Relaxed structures: BN on PtSeS

In the stack, the two sheets are strained by up to about 3% to share a cell.

The stack (B19N19Pt9S9Se9), relaxed in r2SCAN+rVV10:
65
Lattice="10.8608 0 0 -5.4304 9.4058 0 0 0 19.9249" pbc="T T F"
Se 1.81 1.045 7.01
Se 5.43 1.045 7.01
Se 9.051 1.043 7.01
Se 0.001 4.181 7.007
Se 3.622 4.181 7.01
Se 7.24 4.179 7.009
Se -1.811 7.316 7.009
Se 1.81 7.316 7.01
Se 5.43 7.317 7.011
Pt -1.81 3.135 8.35
Pt 0 0 8.356
Pt 3.62 0 8.353
Pt 7.24 0 8.354
Pt 1.81 3.136 8.351
Pt 5.431 3.135 8.354
Pt -3.62 6.27 8.352
Pt 0 6.27 8.35
Pt 3.62 6.271 8.353
S 0.002 2.094 9.567
S 3.619 2.091 9.57
S 7.244 2.091 9.568
S -1.809 5.223 9.564
S 1.807 5.227 9.565
S 5.431 5.225 9.569
S -3.62 8.358 9.569
S -0.002 8.359 9.568
S 3.619 8.361 9.57
N 1.739 0.006 12.93
B 0.31 0.17 12.929
N 8.313 0.5 12.919
B 6.883 0.665 12.927
N 4.026 0.994 12.926
B 2.597 1.16 12.922
N -0.262 1.489 12.938
B 9.17 1.655 12.923
N 6.311 1.985 12.933
B 4.883 2.15 12.924
N 2.024 2.48 12.919
B 0.595 2.644 12.921
N 8.599 2.976 12.919
B 7.169 3.14 12.921
N 4.312 3.471 12.921
B 2.882 3.635 12.924
N 0.024 3.966 12.917
B -1.405 4.131 12.924
N 6.598 4.46 12.922
B 5.169 4.626 12.92
N 2.311 4.955 12.941
B 0.883 5.12 12.922
N -1.977 5.451 12.945
B 7.456 5.615 12.927
N 4.597 5.946 12.928
B 3.168 6.11 12.928
N 0.31 6.44 12.918
B -1.119 6.605 12.925
N -3.977 6.935 12.921
B 5.455 7.101 12.922
N 2.596 7.43 12.923
B 1.167 7.596 12.922
N -1.691 7.925 12.919
B -3.12 8.091 12.919
N 4.883 8.421 12.925
B 3.454 8.586 12.918
N 0.596 8.916 12.935
B -0.833 9.081 12.924
